Relaxed structures from a DFT study of the etch step (*CH2)SiF2(CH3) + HF(g) + H2O(g) → *CH3 + H2O(g) + SiF3(CH3)(g) (HF breaking the last Si-C back bond, with H2O as the proton's relay) on α-cristobalite SiO2(101) with 4.9 single silanols per nm²

They can include metastable forms and reference structures, such as a clean host or a free molecule. Learned potentials proposed many of the starting structures, and made any amorphous part.

A slab (1 C, 18 H, 63 O and 32 Si atoms), relaxed in r2SCAN+rVV10 with the first 40 atoms held:
114
Lattice="12.8567 0 0 -2.0524 12.6918 0 0 0 27.5" pbc="T T F"
H 7.08 2.814 6
H 3.353 5.987 6
H -0.375 9.16 6
H 8.755 12.333 6
H 1.73 0.184 6.474
H 10.859 3.357 6.474
H 7.132 6.53 6.474
H 3.405 9.703 6.474
O 5.86 1.102 7.332
O 2.133 4.275 7.332
O 11.262 7.448 7.332
O 7.535 10.621 7.332
Si 6.589 2.542 7.355
Si 2.862 5.715 7.355
Si -0.866 8.888 7.355
Si 8.264 12.061 7.355
Si 2.254 0.295 7.843
O 9.267 0.518 7.773
Si 11.383 3.467 7.843
O 5.539 3.691 7.773
Si 7.656 6.64 7.843
O 1.812 6.864 7.773
Si 3.929 9.813 7.843
O 10.941 10.037 7.773
O 0 2.816 7.898
O 9.129 5.989 7.898
O 5.402 9.162 7.898
O 1.675 12.335 7.898
Si 5.232 0.017 8.345
O 2.383 1.84 8.29
Si 1.505 3.19 8.345
O 11.512 5.013 8.29
Si 10.634 6.363 8.345
O 7.785 8.186 8.29
Si 6.907 9.536 8.345
O 4.058 11.358 8.29
O 7.806 2.577 8.414
O 4.078 5.75 8.414
O 0.351 8.923 8.414
O 9.481 12.096 8.414
Si 9.106 1.72 8.847
Si 5.379 4.892 8.849
Si 10.775 11.238 8.85
O 10.408 2.676 8.863
O 6.679 5.848 8.864
Si 1.649 8.065 8.858
O 2.953 9.019 8.864
O -0.773 12.188 8.866
O 5.262 0.631 9.837
O 1.545 3.816 9.832
O 10.672 7.014 9.818
O 6.907 10.171 9.83
O 8.919 1.146 10.341
O 5.202 4.295 10.341
O 10.529 10.681 10.345
O 1.455 7.506 10.363
O 0.125 2.106 11.229
O 9.22 5.336 11.206
Si 4.626 0.379 11.294
Si 0.888 3.534 11.272
Si 10.007 6.75 11.257
O 5.479 8.534 11.297
Si 6.269 9.949 11.295
O 1.775 11.663 11.295
O 3.591 1.587 11.614
O -0.144 4.723 11.623
O 8.987 7.947 11.609
O 5.278 11.163 11.667
Si 9.424 1.364 11.862
Si 5.705 4.524 11.863
Si 1.937 7.677 11.904
Si 11.066 10.83 11.863
O -0.322 10.184 11.971
O 10.888 0.716 12.076
O 7.174 3.907 12.113
O 3.414 7.064 12.105
O 9.58 2.933 12.223
O 5.809 6.089 12.216
Si 8.721 4.293 12.347
O 2.028 9.228 12.345
O -1.644 12.386 12.301
O 5.773 0.419 12.428
Si 12.428 1.075 12.357
O 2.044 3.532 12.409
O 11.171 6.742 12.379
Si 4.953 7.452 12.389
O 7.462 9.954 12.39
Si 1.186 10.603 12.378
Si 3.407 2.728 12.741
Si -0.377 5.867 12.749
O 8.373 0.638 12.836
O 4.659 3.743 12.829
O 0.902 6.848 12.837
Si 8.76 9.069 12.756
O 10.047 10.046 12.844
Si 5.071 12.287 12.836
O -0.254 1.785 13.82
O 8.939 4.978 13.812
O 5.113 8.034 13.891
O 1.295 11.22 13.873
H 1.149 12.163 13.998
H 9.847 4.953 14.147
O 3.192 1.965 14.177
O -0.745 5.149 14.167
H 6.011 8.172 14.216
O 8.411 8.352 14.174
H 0.593 1.648 14.257
H -0.422 4.25 14.292
H 8.734 7.455 14.309
H 4.082 10.821 14.526
C 4.897 11.545 14.501
H 5.818 11.035 14.79
H 3.765 2.223 14.902
H 4.693 12.317 15.246

A slab (1 C, 18 H, 63 O and 32 Si atoms), relaxed in r2SCAN+rVV10 with the first 40 atoms held:
114
Lattice="12.8567 0 0 -2.0524 12.6918 0 0 0 27.5" pbc="T T F"
H 7.08 2.814 6
H 3.353 5.987 6
H -0.375 9.16 6
H 8.755 12.333 6
H 1.73 0.184 6.474
H 10.859 3.357 6.474
H 7.132 6.53 6.474
H 3.405 9.703 6.474
O 5.86 1.102 7.332
O 2.133 4.275 7.332
O 11.262 7.448 7.332
O 7.535 10.621 7.332
Si 6.589 2.542 7.355
Si 2.862 5.715 7.355
Si -0.866 8.888 7.355
Si 8.264 12.061 7.355
Si 2.254 0.295 7.843
O 9.267 0.518 7.773
Si 11.383 3.467 7.843
O 5.539 3.691 7.773
Si 7.656 6.64 7.843
O 1.812 6.864 7.773
Si 3.929 9.813 7.843
O 10.941 10.037 7.773
O 0 2.816 7.898
O 9.129 5.989 7.898
O 5.402 9.162 7.898
O 1.675 12.335 7.898
Si 5.232 0.017 8.345
O 2.383 1.84 8.29
Si 1.505 3.19 8.345
O 11.512 5.013 8.29
Si 10.634 6.363 8.345
O 7.785 8.186 8.29
Si 6.907 9.536 8.345
O 4.058 11.358 8.29
O 7.806 2.577 8.414
O 4.078 5.75 8.414
O 0.351 8.923 8.414
O 9.481 12.096 8.414
Si 9.108 1.721 8.849
Si 10.776 11.238 8.848
O 10.408 2.678 8.862
Si 5.378 4.891 8.852
O 6.679 5.848 8.863
Si 1.649 8.065 8.854
O 2.952 9.02 8.865
O -0.773 12.187 8.866
O 5.261 0.625 9.839
O 1.537 3.835 9.822
O 10.671 7.014 9.818
O 6.904 10.168 9.832
O 8.942 1.151 10.348
O 5.193 4.299 10.345
O 10.534 10.664 10.338
O 1.448 7.506 10.358
O 0.134 2.129 11.231
O 9.189 5.354 11.201
Si 4.622 0.399 11.3
Si 0.881 3.565 11.264
Si 9.99 6.76 11.25
O 5.463 8.539 11.301
Si 6.258 9.952 11.295
O 1.764 11.682 11.311
O 3.6 1.613 11.608
O -0.163 4.749 11.606
O 8.977 7.967 11.59
O 5.272 11.173 11.66
Si 9.431 1.388 11.874
Si 5.678 4.521 11.876
Si 1.924 7.678 11.897
Si 11.05 10.839 11.86
O -0.339 10.184 12.005
O 10.898 0.764 12.128
O 7.153 3.914 12.122
O 3.398 7.068 12.111
O 9.563 2.959 12.229
O 5.789 6.091 12.225
Si 8.695 4.314 12.348
O 2.019 9.234 12.335
O -1.653 12.396 12.267
O 5.768 0.425 12.435
Si 12.452 1.101 12.371
O 2.043 3.602 12.39
O 11.146 6.752 12.383
Si 4.939 7.454 12.392
O 7.445 9.955 12.397
Si 1.176 10.61 12.364
Si 3.366 2.742 12.746
Si -0.397 5.88 12.743
O 8.373 0.65 12.833
O 4.634 3.74 12.836
O 0.878 6.871 12.835
Si 8.749 9.073 12.751
O 10.029 10.062 12.844
Si 5.074 12.298 12.83
O -0.166 1.787 13.832
O 8.917 5.015 13.805
O 1.296 11.344 13.821
O 5.091 8.046 13.892
H 0.747 1.769 14.151
O 3.016 2.019 14.166
H 9.82 4.969 14.151
O -0.756 5.165 14.163
H 5.988 8.172 14.226
O 8.421 8.335 14.164
H 3.424 1.16 14.323
H -0.392 4.286 14.319
H 8.7 7.417 14.258
H 4.132 10.784 14.504
C 4.915 11.545 14.494
H 1.093 10.818 14.597
H 5.853 11.067 14.784
H 4.676 12.304 15.241

A slab (1 C, 18 H, 63 O and 32 Si atoms), relaxed in r2SCAN+rVV10 with the first 40 atoms held:
114
Lattice="12.8567 0 0 -2.0524 12.6918 0 0 0 27.5" pbc="T T F"
H 7.08 2.814 6
H 3.353 5.987 6
H -0.375 9.16 6
H 8.755 12.333 6
H 1.73 0.184 6.474
H 10.859 3.357 6.474
H 7.132 6.53 6.474
H 3.405 9.703 6.474
O 5.86 1.102 7.332
O 2.133 4.275 7.332
O 11.262 7.448 7.332
O 7.535 10.621 7.332
Si 6.589 2.542 7.355
Si 2.862 5.715 7.355
Si -0.866 8.888 7.355
Si 8.264 12.061 7.355
Si 2.254 0.295 7.843
O 9.267 0.518 7.773
Si 11.383 3.467 7.843
O 5.539 3.691 7.773
Si 7.656 6.64 7.843
O 1.812 6.864 7.773
Si 3.929 9.813 7.843
O 10.941 10.037 7.773
O 0 2.816 7.898
O 9.129 5.989 7.898
O 5.402 9.162 7.898
O 1.675 12.335 7.898
Si 5.232 0.017 8.345
O 2.383 1.84 8.29
Si 1.505 3.19 8.345
O 11.512 5.013 8.29
Si 10.634 6.363 8.345
O 7.785 8.186 8.29
Si 6.907 9.536 8.345
O 4.058 11.358 8.29
O 7.806 2.577 8.414
O 4.078 5.75 8.414
O 0.351 8.923 8.414
O 9.481 12.096 8.414
Si 9.108 1.72 8.849
Si 10.778 11.239 8.845
O 10.408 2.677 8.862
Si 5.377 4.891 8.853
O 6.679 5.848 8.864
Si 1.647 8.065 8.851
O 2.953 9.017 8.866
O -0.771 12.189 8.866
O 5.268 0.623 9.841
O 1.552 3.844 9.816
O 10.652 7.009 9.823
O 6.915 10.152 9.839
O 8.945 1.137 10.344
O 5.182 4.306 10.347
O 1.419 7.506 10.35
O 10.554 10.665 10.335
O 0.166 2.115 11.2
O 9.221 5.344 11.248
Si 4.659 0.373 11.31
Si 0.904 3.555 11.258
Si 10.011 6.756 11.28
O 5.486 8.513 11.319
Si 6.3 9.916 11.311
O 1.847 11.632 11.328
O 3.612 1.558 11.64
O -0.147 4.723 11.616
O 9.003 7.958 11.65
O 5.297 11.125 11.689
Si 11.099 10.845 11.844
Si 9.466 1.364 11.862
Si 5.694 4.487 11.874
Si 1.94 7.637 11.875
O 3.417 7.01 12.004
O -0.293 10.173 11.975
O 10.939 0.738 12.084
O 7.169 3.866 12.065
O 9.587 2.932 12.22
O -1.588 12.402 12.246
Si 12.487 1.091 12.343
O 5.804 6.049 12.271
O 5.823 0.419 12.428
O 2.071 3.579 12.378
Si 8.701 4.277 12.358
O 11.198 6.748 12.378
Si 4.941 7.405 12.371
O 2.06 9.185 12.35
O 7.479 9.917 12.415
Si 1.22 10.568 12.364
O 8.432 0.605 12.836
Si 3.382 2.711 12.755
O 4.662 3.692 12.836
Si -0.369 5.855 12.754
O 0.923 6.829 12.838
Si 8.818 9.089 12.802
O 10.08 10.098 12.841
Si 5.117 12.28 12.828
O -0.155 1.788 13.803
O 8.825 4.916 13.844
O 1.327 11.286 13.831
O 5.13 7.93 13.897
H 0.752 1.773 14.139
H 4.792 8.796 14.134
O 3.016 2.016 14.185
O -0.716 5.147 14.176
H 9.714 5.061 14.189
H -0.43 4.234 14.295
O 8.71 8.452 14.282
H 3.437 1.171 14.37
H 8.081 7.739 14.419
H 4.023 10.918 14.539
C 4.929 11.529 14.497
H 0.963 10.804 14.577
H 5.8 10.916 14.741
H 4.838 12.297 15.267

A slab (1 C, 18 H, 63 O and 32 Si atoms), relaxed in r2SCAN+rVV10 with the first 40 atoms held:
114
Lattice="12.8567 0 0 -2.0524 12.6918 0 0 0 27.5" pbc="T T F"
H 7.08 2.814 6
H 3.353 5.987 6
H -0.375 9.16 6
H 8.755 12.333 6
H 1.73 0.184 6.474
H 10.859 3.357 6.474
H 7.132 6.53 6.474
H 3.405 9.703 6.474
O 5.86 1.102 7.332
O 2.133 4.275 7.332
O 11.262 7.448 7.332
O 7.535 10.621 7.332
Si 6.589 2.542 7.355
Si 2.862 5.715 7.355
Si -0.866 8.888 7.355
Si 8.264 12.061 7.355
Si 2.254 0.295 7.843
O 9.267 0.518 7.773
Si 11.383 3.467 7.843
O 5.539 3.691 7.773
Si 7.656 6.64 7.843
O 1.812 6.864 7.773
Si 3.929 9.813 7.843
O 10.941 10.037 7.773
O 0 2.816 7.898
O 9.129 5.989 7.898
O 5.402 9.162 7.898
O 1.675 12.335 7.898
Si 5.232 0.017 8.345
O 2.383 1.84 8.29
Si 1.505 3.19 8.345
O 11.512 5.013 8.29
Si 10.634 6.363 8.345
O 7.785 8.186 8.29
Si 6.907 9.536 8.345
O 4.058 11.358 8.29
O 7.806 2.577 8.414
O 4.078 5.75 8.414
O 0.351 8.923 8.414
O 9.481 12.096 8.414
Si 9.108 1.721 8.849
Si 10.776 11.238 8.848
O 10.408 2.679 8.861
Si 5.378 4.891 8.852
O 6.679 5.848 8.863
Si 1.649 8.065 8.854
O 2.952 9.02 8.865
O -0.773 12.187 8.866
O 5.261 0.626 9.839
O 1.535 3.835 9.822
O 10.671 7.015 9.817
O 6.904 10.168 9.832
O 8.944 1.151 10.348
O 5.194 4.299 10.345
O 10.535 10.663 10.337
O 1.449 7.506 10.358
O 0.129 2.134 11.234
O 9.188 5.358 11.201
Si 9.989 6.763 11.25
Si 4.62 0.401 11.299
Si 0.879 3.569 11.266
O 5.462 8.543 11.303
Si 6.258 9.955 11.295
O 1.76 11.686 11.31
O 3.6 1.618 11.606
O -0.163 4.755 11.608
O 8.977 7.971 11.587
O 5.274 11.179 11.658
Si 9.431 1.39 11.875
Si 5.678 4.523 11.875
Si 1.925 7.681 11.897
Si 11.05 10.84 11.859
O -0.339 10.185 12.006
O 10.896 0.764 12.134
O 7.153 3.916 12.123
O 3.398 7.07 12.113
O 9.563 2.962 12.225
O 5.789 6.093 12.222
Si 8.696 4.316 12.348
O 2.02 9.238 12.332
O -1.653 12.397 12.261
O 5.766 0.426 12.435
Si 12.451 1.102 12.373
O 2.042 3.605 12.39
O 11.145 6.757 12.383
Si 4.939 7.456 12.393
O 7.445 9.959 12.397
Si 1.175 10.612 12.363
Si 3.366 2.745 12.745
Si -0.398 5.886 12.744
O 8.369 0.656 12.834
O 4.633 3.744 12.837
O 0.877 6.877 12.836
Si 8.748 9.076 12.75
O 10.029 10.064 12.844
Si 5.072 12.301 12.829
O -0.163 1.781 13.836
O 8.919 5.015 13.806
O 1.297 11.345 13.82
O 5.094 8.045 13.894
H 9.823 4.97 14.149
H 0.752 1.766 14.15
O 3.016 2.021 14.165
O -0.76 5.175 14.165
H 5.991 8.173 14.225
O 8.419 8.337 14.162
H 3.426 1.164 14.323
H -0.379 4.308 14.338
H 8.7 7.419 14.257
H 4.144 10.772 14.496
C 4.915 11.544 14.491
H 1.098 10.816 14.596
H 5.859 11.08 14.786
H 4.661 12.298 15.238

A molecule (1 C, 3 F, 3 H and 1 Si atoms), relaxed in r2SCAN+rVV10:
8
pbc="F F F"
Si -0.397 -0.546 0.495
C 0.468 0.644 -0.583
H -0.247 1.27 -1.117
H 1.119 1.293 0.004
H 1.081 0.122 -1.318
F -1.34 -1.503 -0.331
F -1.298 0.182 1.564
F 0.613 -1.461 1.286
